Relaxed structures from a DFT study of Si2H6 adsorbed on dried amorphous SiO2, with strained, exposed Si and 1.4 free OH per nm²

They can include metastable forms and reference structures, such as a clean host or a free molecule. Learned potentials proposed many of the starting structures, and made any amorphous part.

A slab (H14O58Si31), relaxed in r2SCAN+rVV10 with the first 34 atoms held:
103
Lattice="12.0481 0 0 -0.1842 12.0409 0 0 0 31" pbc="T T F"
H 6.495 8.504 5
H 1.397 2.37 5.221
H 5.891 4.253 5.189
H 11.44 11.547 5.236
O 0.269 11.591 5.618
O 0.771 2.226 5.933
O 8.161 3.645 6.092
H 10.633 4.226 6.212
Si 6.606 3.958 6.436
Si 6.571 8.685 6.449
Si 0.771 0.764 6.654
O 7.192 10.182 6.744
H 2.94 4.14 6.884
Si 9.444 3.98 7.027
O 5.941 2.668 7.147
O 7.549 7.546 7.092
O 5.076 8.57 7.086
O 2.237 0.405 7.21
O 6.488 5.182 7.481
O 9.145 0.083 7.704
O 11.695 0.874 7.784
O 9.067 5.368 7.81
O 3.884 10.753 7.875
O 9.703 2.679 7.951
Si 7.654 6.183 7.968
Si 7.948 10.878 8
Si 3.326 0.06 8.346
Si 10.2 1.178 8.301
Si 4.285 9.267 8.312
O 8.806 9.659 8.647
O 2.967 8.441 8.835
O 6.863 11.426 9.101
O 5.329 9.28 9.562
O 2.308 11.819 9.685
Si 2.98 4.295 8.354
O 3.074 5.888 8.519
Si 5.341 2.506 8.634
O 4.484 1.142 8.652
O 4.332 3.696 9.007
O 1.743 3.646 9.204
O 6.591 2.65 9.649
O 7.4 6.401 9.554
Si 2.862 7.04 9.602
O 10.469 1.08 9.869
O 1.402 6.792 10.264
Si 9.11 9.527 10.278
O 9.172 3.248 10.537
O 4.091 7.122 10.669
O 10.524 10.171 10.729
Si 7.072 11.624 10.681
O 8.119 0.939 10.847
Si 7.738 2.517 10.755
Si 1.371 3.324 10.762
O 9.016 7.996 10.786
Si 10.457 2.301 10.921
O 11.814 3.159 10.884
Si 7.741 7.007 11.018
Si 5.05 8.419 10.954
O 7.953 10.338 11.084
Si 2.032 0.295 11.161
O 2.104 1.938 11.224
O 6.45 7.861 11.519
O 0.314 11.922 11.496
O 5.794 11.929 11.643
O 1.785 4.633 11.676
Si 1.204 6.175 11.755
O 4.314 9.388 12.01
Si 11.337 10.768 12.01
O 8.069 5.891 12.149
O 7.229 2.963 12.195
O 2.828 11.638 12.25
O 10.207 1.604 12.337
O 11.744 6.117 12.349
O 0.224 9.566 12.562
H 4.456 3.8 12.728
O 1.94 7.324 12.667
Si 3.613 10.438 13.022
O 10.263 11.339 13.144
Si 9.334 0.525 13.232
Si 6.264 0.076 13.277
O 7.699 11.721 13.309
Si 1.202 8.588 13.414
Si 7.538 2.644 13.757
Si 8.275 5.695 13.767
H 1.088 2.583 13.916
Si 11.417 6.355 13.949
O 2.474 9.563 13.869
O 4.856 11.172 13.862
O 6.255 1.573 13.991
Si 3.909 4.113 14.071
H 3.369 5.495 14.075
O 9.812 6.135 14.111
O 8.822 1.743 14.256
O 7.85 4.169 14.277
O 0.1 7.785 14.365
O 7.356 6.734 14.599
H 2.862 1.191 14.755
Si 2.303 2.567 14.775
H 6.455 6.473 14.799
O 0.13 5.26 14.876
H 5.038 4.083 15.044
H 11.762 4.4 14.977
H 1.883 2.883 16.165

A slab (H14O58Si31), relaxed in r2SCAN+rVV10 with the first 34 atoms held:
103
Lattice="12.0481 0 0 -0.1842 12.0409 0 0 0 31" pbc="T T F"
H 6.495 8.504 5
H 1.397 2.37 5.221
H 5.891 4.253 5.189
H 11.44 11.547 5.236
O 0.269 11.591 5.618
O 0.771 2.226 5.933
O 8.161 3.645 6.092
H 10.633 4.226 6.212
Si 6.606 3.958 6.436
Si 6.571 8.685 6.449
Si 0.771 0.764 6.654
O 7.192 10.182 6.744
H 2.94 4.14 6.884
Si 9.444 3.98 7.027
O 5.941 2.668 7.147
O 7.549 7.546 7.092
O 5.076 8.57 7.086
O 2.237 0.405 7.21
O 6.488 5.182 7.481
O 9.145 0.083 7.704
O 11.695 0.874 7.784
O 9.067 5.368 7.81
O 3.884 10.753 7.875
O 9.703 2.679 7.951
Si 7.654 6.183 7.968
Si 7.948 10.878 8
Si 3.326 0.06 8.346
Si 10.2 1.178 8.301
Si 4.285 9.267 8.312
O 8.806 9.659 8.647
O 2.967 8.441 8.835
O 6.863 11.426 9.101
O 5.329 9.28 9.562
O 2.308 11.819 9.685
Si 2.98 4.295 8.355
O 3.075 5.888 8.521
Si 5.341 2.506 8.635
O 4.485 1.141 8.651
O 4.334 3.697 9.006
O 1.745 3.646 9.206
O 6.593 2.645 9.649
O 7.392 6.406 9.551
Si 2.863 7.04 9.604
O 10.465 1.077 9.87
O 1.405 6.792 10.27
Si 9.112 9.53 10.277
O 9.171 3.246 10.541
O 4.097 7.122 10.667
O 10.526 10.172 10.727
Si 7.07 11.624 10.681
Si 7.736 2.518 10.759
Si 1.372 3.324 10.764
O 9.017 7.999 10.784
O 8.116 0.939 10.858
Si 10.458 2.298 10.923
O 11.814 3.155 10.881
Si 7.741 7.009 11.009
Si 5.051 8.42 10.956
O 7.955 10.339 11.085
Si 2.033 0.295 11.161
O 2.106 1.937 11.223
O 6.457 7.871 11.526
O 0.314 11.921 11.498
O 5.793 11.925 11.644
O 1.782 4.632 11.678
Si 1.203 6.173 11.76
O 4.318 9.386 12.015
Si 11.337 10.768 12.01
O 8.075 5.895 12.137
O 7.224 2.97 12.196
O 2.831 11.635 12.247
O 10.209 1.599 12.338
O 11.74 6.114 12.351
O 0.221 9.565 12.564
O 1.936 7.322 12.672
H 4.447 3.8 12.811
Si 3.61 10.436 13.025
O 10.256 11.333 13.143
Si 9.33 0.523 13.23
Si 6.261 0.078 13.278
O 7.694 11.711 13.317
Si 1.198 8.586 13.418
Si 7.534 2.649 13.759
Si 8.255 5.69 13.757
H 1.058 2.582 13.891
Si 11.403 6.355 13.949
O 2.47 9.563 13.869
O 4.857 11.168 13.864
O 6.254 1.573 13.988
O 9.793 6.158 14.105
Si 3.894 4.093 14.157
H 3.35 5.472 14.178
O 8.816 1.741 14.251
O 7.868 4.168 14.277
H 7.2 7.557 14.405
O 0.091 7.785 14.364
O 7.213 6.614 14.578
H 2.792 1.16 14.749
Si 2.254 2.545 14.779
O 0.1 5.257 14.884
H 11.727 4.401 14.987
H 5 4.013 15.147
H 1.79 2.83 16.162

A slab (H14O58Si31), relaxed in r2SCAN+rVV10 with the first 34 atoms held:
103
Lattice="12.0481 0 0 -0.1842 12.0409 0 0 0 31" pbc="T T F"
H 6.495 8.504 5
H 1.397 2.37 5.221
H 5.891 4.253 5.189
H 11.44 11.547 5.236
O 0.269 11.591 5.618
O 0.771 2.226 5.933
O 8.161 3.645 6.092
H 10.633 4.226 6.212
Si 6.606 3.958 6.436
Si 6.571 8.685 6.449
Si 0.771 0.764 6.654
O 7.192 10.182 6.744
H 2.94 4.14 6.884
Si 9.444 3.98 7.027
O 5.941 2.668 7.147
O 7.549 7.546 7.092
O 5.076 8.57 7.086
O 2.237 0.405 7.21
O 6.488 5.182 7.481
O 9.145 0.083 7.704
O 11.695 0.874 7.784
O 9.067 5.368 7.81
O 3.884 10.753 7.875
O 9.703 2.679 7.951
Si 7.654 6.183 7.968
Si 7.948 10.878 8
Si 3.326 0.06 8.346
Si 10.2 1.178 8.301
Si 4.285 9.267 8.312
O 8.806 9.659 8.647
O 2.967 8.441 8.835
O 6.863 11.426 9.101
O 5.329 9.28 9.562
O 2.308 11.819 9.685
Si 2.98 4.295 8.355
O 3.074 5.888 8.521
Si 5.341 2.506 8.635
O 4.485 1.142 8.652
O 4.334 3.697 9.006
O 1.745 3.646 9.206
O 6.593 2.646 9.649
O 7.392 6.406 9.551
Si 2.863 7.04 9.604
O 10.465 1.077 9.87
O 1.405 6.792 10.271
Si 9.112 9.53 10.277
O 9.172 3.246 10.54
O 4.097 7.122 10.667
O 10.526 10.172 10.727
Si 7.07 11.624 10.681
Si 7.736 2.518 10.759
Si 1.373 3.323 10.764
O 9.017 7.998 10.784
O 8.116 0.938 10.857
Si 10.458 2.298 10.923
O 11.815 3.155 10.882
Si 7.742 7.009 11.01
Si 5.051 8.42 10.956
O 7.954 10.338 11.085
Si 2.033 0.295 11.161
O 2.106 1.936 11.223
O 6.457 7.871 11.526
O 0.315 11.921 11.498
O 5.793 11.925 11.643
O 1.784 4.631 11.678
Si 1.204 6.172 11.761
O 4.318 9.386 12.015
Si 11.338 10.767 12.011
O 8.075 5.895 12.137
O 7.225 2.97 12.196
O 2.831 11.635 12.247
O 10.209 1.598 12.338
O 11.742 6.112 12.353
O 0.222 9.564 12.563
O 1.938 7.321 12.673
H 4.447 3.797 12.825
Si 3.61 10.436 13.025
O 10.256 11.333 13.143
Si 9.33 0.523 13.23
Si 6.261 0.077 13.278
O 7.695 11.711 13.317
Si 1.199 8.585 13.418
Si 7.535 2.649 13.759
Si 8.256 5.69 13.758
H 1.057 2.568 13.891
O 2.47 9.563 13.869
O 4.858 11.167 13.864
O 6.255 1.572 13.988
Si 11.404 6.355 13.951
O 9.793 6.157 14.105
Si 3.888 4.086 14.17
H 3.338 5.463 14.192
O 8.817 1.741 14.251
O 7.867 4.168 14.277
H 7.203 7.557 14.409
O 0.091 7.785 14.365
O 7.214 6.614 14.58
H 2.789 1.149 14.756
Si 2.249 2.533 14.783
O 0.1 5.259 14.889
H 11.725 4.404 14.998
H 4.99 4.006 15.165
H 1.778 2.817 16.164

A slab (H14O58Si31), relaxed in r2SCAN+rVV10 with the first 34 atoms held:
103
Lattice="12.0481 0 0 -0.1842 12.0409 0 0 0 31" pbc="T T F"
H 6.495 8.504 5
H 1.397 2.37 5.221
H 5.891 4.253 5.189
H 11.44 11.547 5.236
O 0.269 11.591 5.618
O 0.771 2.226 5.933
O 8.161 3.645 6.092
H 10.633 4.226 6.212
Si 6.606 3.958 6.436
Si 6.571 8.685 6.449
Si 0.771 0.764 6.654
O 7.192 10.182 6.744
H 2.94 4.14 6.884
Si 9.444 3.98 7.027
O 5.941 2.668 7.147
O 7.549 7.546 7.092
O 5.076 8.57 7.086
O 2.237 0.405 7.21
O 6.488 5.182 7.481
O 9.145 0.083 7.704
O 11.695 0.874 7.784
O 9.067 5.368 7.81
O 3.884 10.753 7.875
O 9.703 2.679 7.951
Si 7.654 6.183 7.968
Si 7.948 10.878 8
Si 3.326 0.06 8.346
Si 10.2 1.178 8.301
Si 4.285 9.267 8.312
O 8.806 9.659 8.647
O 2.967 8.441 8.835
O 6.863 11.426 9.101
O 5.329 9.28 9.562
O 2.308 11.819 9.685
Si 2.975 4.293 8.356
O 3.054 5.885 8.532
Si 5.34 2.507 8.635
O 4.484 1.143 8.651
O 4.333 3.7 9.004
O 1.742 3.633 9.202
O 7.389 6.407 9.551
Si 2.86 7.044 9.611
O 6.591 2.646 9.65
O 10.463 1.074 9.869
O 1.407 6.816 10.294
Si 9.114 9.527 10.274
O 9.169 3.242 10.548
O 4.099 7.122 10.667
O 10.529 10.167 10.719
Si 7.071 11.621 10.682
Si 7.731 2.517 10.764
Si 1.368 3.321 10.762
O 9.015 7.996 10.783
O 8.113 0.937 10.862
Si 10.456 2.292 10.924
O 11.809 3.155 10.883
Si 7.739 7.009 11.01
Si 5.05 8.421 10.956
O 7.958 10.337 11.083
Si 2.034 0.295 11.163
O 2.093 1.934 11.229
O 6.456 7.871 11.531
O 0.32 11.907 11.5
O 5.794 11.916 11.646
O 1.781 4.63 11.668
Si 1.209 6.168 11.774
O 4.308 9.389 12.007
Si 11.343 10.75 12.004
O 8.074 5.896 12.139
O 7.218 2.97 12.2
O 10.216 1.583 12.336
O 2.838 11.648 12.253
O 11.745 6.116 12.362
O 0.225 9.538 12.542
O 1.953 7.295 12.712
H 4.854 5.036 13.004
Si 3.611 10.439 13.023
O 10.262 11.315 13.139
Si 9.335 0.505 13.226
Si 6.266 0.067 13.28
O 7.699 11.695 13.316
Si 1.201 8.579 13.424
Si 7.543 2.636 13.759
Si 8.267 5.677 13.755
O 2.457 9.578 13.859
O 4.86 11.161 13.866
O 6.266 1.561 13.989
Si 11.406 6.361 13.959
O 9.795 6.159 14.107
O 8.824 1.724 14.247
H 2.977 4.223 14.29
O 7.903 4.152 14.275
Si 4.304 4.883 14.378
H 7.122 7.512 14.358
O 0.082 7.796 14.37
O 7.217 6.585 14.59
H 4.768 8.03 14.669
O 0.103 5.271 14.9
H 11.732 4.416 15.015
H 5.206 3.987 15.145
Si 4.157 6.943 15.48
H 2.739 7.309 15.739
H 4.862 6.888 16.784

A slab (H14O58Si31), relaxed in r2SCAN+rVV10 with the first 34 atoms held:
103
Lattice="12.0481 0 0 -0.1842 12.0409 0 0 0 31" pbc="T T F"
H 6.495 8.504 5
H 1.397 2.37 5.221
H 5.891 4.253 5.189
H 11.44 11.547 5.236
O 0.269 11.591 5.618
O 0.771 2.226 5.933
O 8.161 3.645 6.092
H 10.633 4.226 6.212
Si 6.606 3.958 6.436
Si 6.571 8.685 6.449
Si 0.771 0.764 6.654
O 7.192 10.182 6.744
H 2.94 4.14 6.884
Si 9.444 3.98 7.027
O 5.941 2.668 7.147
O 7.549 7.546 7.092
O 5.076 8.57 7.086
O 2.237 0.405 7.21
O 6.488 5.182 7.481
O 9.145 0.083 7.704
O 11.695 0.874 7.784
O 9.067 5.368 7.81
O 3.884 10.753 7.875
O 9.703 2.679 7.951
Si 7.654 6.183 7.968
Si 7.948 10.878 8
Si 3.326 0.06 8.346
Si 10.2 1.178 8.301
Si 4.285 9.267 8.312
O 8.806 9.659 8.647
O 2.967 8.441 8.835
O 6.863 11.426 9.101
O 5.329 9.28 9.562
O 2.308 11.819 9.685
Si 2.925 4.278 8.377
Si 5.34 2.524 8.636
O 2.994 5.87 8.587
O 4.496 1.142 8.662
O 4.295 3.686 9.006
O 1.693 3.606 9.236
O 7.397 6.447 9.541
O 6.621 2.761 9.606
Si 2.852 7.056 9.649
O 10.421 1.01 9.883
Si 9.233 9.546 10.219
O 1.434 6.83 10.406
O 10.763 10.015 10.425
O 9.248 3.201 10.701
O 4.115 7.145 10.683
Si 7.159 11.656 10.668
O 8.048 1.039 10.837
Si 7.731 2.61 10.759
Si 1.35 3.259 10.806
O 9.052 8.043 10.774
O 11.821 2.953 11.025
Si 7.756 7.089 10.978
Si 5.059 8.45 10.959
Si 10.437 2.116 11.062
O 8.209 10.494 11.063
Si 2.091 0.288 11.172
O 2.167 1.919 11.252
O 6.488 7.958 11.504
O 0.376 11.872 11.46
O 1.76 4.576 11.703
O 5.91 11.828 11.69
Si 11.542 10.539 11.751
Si 1.245 6.123 11.864
O 4.345 9.405 12.037
O 7.139 3.174 12.129
O 8.059 5.979 12.104
O 0.554 9.395 12.188
O 2.898 11.665 12.269
O 10.16 1.331 12.466
O 11.786 6.084 12.476
O 2.042 7.176 12.847
O 10.382 10.847 12.853
Si 3.683 10.475 13.051
Si 6.369 0.103 13.299
Si 9.623 0.049 13.373
Si 1.318 8.564 13.358
O 7.801 11.777 13.445
Si 7.364 2.943 13.707
H 0.374 3.124 13.667
Si 8.156 5.941 13.731
O 6.295 1.654 13.897
O 2.533 9.579 13.877
O 4.93 11.217 13.893
Si 11.342 6.52 14.001
O 9.722 6.285 14.1
O 7.447 4.517 14.222
O 0.047 7.986 14.257
O 8.714 2.369 14.391
H 6.391 7.076 14.485
O 7.348 7.136 14.463
H 0.366 0.917 14.654
H 10.014 0.213 14.77
Si 0.046 2.349 14.881
O -0.061 5.562 15.143
Si 9.857 2.656 15.554
H 11.354 5.063 15.665
H 0.868 2.842 16.017
H 9.691 4.068 16.014
H 9.552 1.796 16.723

A slab (H14O58Si31), relaxed in r2SCAN+rVV10 with the first 34 atoms held:
103
Lattice="12.0481 0 0 -0.1842 12.0409 0 0 0 31" pbc="T T F"
H 6.495 8.504 5
H 1.397 2.37 5.221
H 5.891 4.253 5.189
H 11.44 11.547 5.236
O 0.269 11.591 5.618
O 0.771 2.226 5.933
O 8.161 3.645 6.092
H 10.633 4.226 6.212
Si 6.606 3.958 6.436
Si 6.571 8.685 6.449
Si 0.771 0.764 6.654
O 7.192 10.182 6.744
H 2.94 4.14 6.884
Si 9.444 3.98 7.027
O 5.941 2.668 7.147
O 7.549 7.546 7.092
O 5.076 8.57 7.086
O 2.237 0.405 7.21
O 6.488 5.182 7.481
O 9.145 0.083 7.704
O 11.695 0.874 7.784
O 9.067 5.368 7.81
O 3.884 10.753 7.875
O 9.703 2.679 7.951
Si 7.654 6.183 7.968
Si 7.948 10.878 8
Si 3.326 0.06 8.346
Si 10.2 1.178 8.301
Si 4.285 9.267 8.312
O 8.806 9.659 8.647
O 2.967 8.441 8.835
O 6.863 11.426 9.101
O 5.329 9.28 9.562
O 2.308 11.819 9.685
Si 3.1 4.309 8.328
O 3.175 5.901 8.491
Si 5.377 2.481 8.629
O 4.473 1.15 8.663
O 4.441 3.723 9.02
O 1.879 3.613 9.125
O 6.704 2.542 9.528
O 7.337 6.397 9.544
Si 2.872 7.029 9.576
O 10.439 1.149 9.895
O 1.389 6.74 10.169
Si 9.077 9.455 10.261
O 11.797 3.378 10.457
Si 1.359 3.35 10.632
O 10.531 10.038 10.601
Si 7.719 2.438 10.75
O 9.131 3.244 10.697
O 4.059 7.13 10.685
Si 7.097 11.576 10.721
O 8.956 7.932 10.787
O 8.139 0.886 10.912
Si 10.552 2.45 10.855
Si 7.662 6.971 11.022
Si 4.999 8.439 10.969
Si 1.93 0.292 11.101
O 7.979 10.294 11.118
O 1.933 1.928 11.191
O 0.233 11.842 11.278
O 6.395 7.86 11.547
O 1.774 4.602 11.609
Si 1.151 6.12 11.652
Si 11.3 10.706 11.849
O 5.884 11.76 11.801
O 4.208 9.398 12.009
O 6.929 2.879 12.063
O 7.957 5.809 12.119
O 11.671 6.033 12.198
O 2.613 11.586 12.233
O 10.848 2.011 12.38
O 0.107 9.506 12.515
O 1.839 7.265 12.595
O 10.264 11.469 12.861
Si 3.369 10.379 13.006
Si 10.235 0.946 13.44
Si 1.05 8.487 13.352
Si 7.423 2.436 13.542
Si 5.832 11.896 13.456
O 8.708 1.449 13.67
Si 8.249 5.465 13.696
Si 11.378 6.172 13.815
H 9.455 8.633 13.761
O 2.288 9.461 13.85
O 4.432 11.202 13.93
O 6.201 1.414 13.986
O 9.806 5.823 14.015
O 7.851 3.912 14.133
O 7.02 11.013 14.086
O -0.037 7.639 14.272
H 6.458 6.494 14.589
H 10.951 1.055 14.715
H 11.971 4.193 14.668
O 0.208 5.109 14.669
O 7.414 6.474 14.652
Si 9.309 9.075 15.171
H 6.099 8.935 15.263
Si 7.166 9.967 15.356
H 10.321 10.13 15.442
H 9.536 7.949 16.105
H 6.95 10.708 16.629

A slab (H14O58Si31), relaxed in r2SCAN+rVV10 with the first 34 atoms held:
103
Lattice="12.0481 0 0 -0.1842 12.0409 0 0 0 31" pbc="T T F"
H 6.495 8.504 5
H 1.397 2.37 5.221
H 5.891 4.253 5.189
H 11.44 11.547 5.236
O 0.269 11.591 5.618
O 0.771 2.226 5.933
O 8.161 3.645 6.092
H 10.633 4.226 6.212
Si 6.606 3.958 6.436
Si 6.571 8.685 6.449
Si 0.771 0.764 6.654
O 7.192 10.182 6.744
H 2.94 4.14 6.884
Si 9.444 3.98 7.027
O 5.941 2.668 7.147
O 7.549 7.546 7.092
O 5.076 8.57 7.086
O 2.237 0.405 7.21
O 6.488 5.182 7.481
O 9.145 0.083 7.704
O 11.695 0.874 7.784
O 9.067 5.368 7.81
O 3.884 10.753 7.875
O 9.703 2.679 7.951
Si 7.654 6.183 7.968
Si 7.948 10.878 8
Si 3.326 0.06 8.346
Si 10.2 1.178 8.301
Si 4.285 9.267 8.312
O 8.806 9.659 8.647
O 2.967 8.441 8.835
O 6.863 11.426 9.101
O 5.329 9.28 9.562
O 2.308 11.819 9.685
Si 3.1 4.31 8.327
O 3.176 5.901 8.488
Si 5.376 2.482 8.629
O 4.472 1.15 8.662
O 4.44 3.723 9.019
O 1.879 3.613 9.124
O 6.699 2.543 9.535
O 7.342 6.394 9.546
Si 2.874 7.028 9.575
O 10.436 1.147 9.895
O 1.391 6.738 10.165
Si 9.079 9.456 10.259
O 11.797 3.374 10.454
Si 1.359 3.348 10.63
O 10.533 10.041 10.598
O 9.129 3.244 10.694
O 4.061 7.128 10.683
Si 7.098 11.574 10.721
Si 7.718 2.438 10.753
O 8.961 7.933 10.785
O 8.135 0.886 10.917
Si 10.55 2.45 10.853
Si 7.664 6.975 11.022
Si 5 8.437 10.969
Si 1.932 0.291 11.102
O 7.985 10.296 11.118
O 1.934 1.927 11.191
O 0.234 11.842 11.281
O 6.401 7.869 11.537
O 1.77 4.6 11.608
Si 1.148 6.117 11.647
Si 11.3 10.706 11.848
O 5.883 11.752 11.8
O 4.201 9.396 12.004
O 6.939 2.881 12.073
O 7.97 5.822 12.124
O 11.666 6.029 12.187
O 2.612 11.584 12.236
O 10.844 2.013 12.38
O 0.101 9.503 12.516
O 1.832 7.262 12.593
O 10.264 11.468 12.863
Si 3.366 10.373 13.005
Si 10.239 0.945 13.44
Si 1.044 8.482 13.351
Si 7.425 2.425 13.549
Si 5.832 11.883 13.454
O 8.712 1.443 13.682
Si 8.234 5.454 13.696
Si 11.368 6.164 13.803
H 9.427 8.63 13.767
O 2.281 9.457 13.848
O 4.43 11.193 13.93
O 6.203 1.4 13.988
O 9.796 5.816 14.007
O 7.021 10.997 14.075
O 7.847 3.9 14.155
O -0.046 7.63 14.267
H 11.978 4.177 14.62
O 7.316 6.447 14.59
H 10.961 1.055 14.713
O 0.198 5.098 14.655
Si 9.352 9.101 15.173
H 6.769 6.077 15.283
Si 7.257 10.088 15.432
H 10.431 10.093 15.412
H 6.169 9.084 15.558
H 9.537 7.968 16.111
H 7.187 10.973 16.628
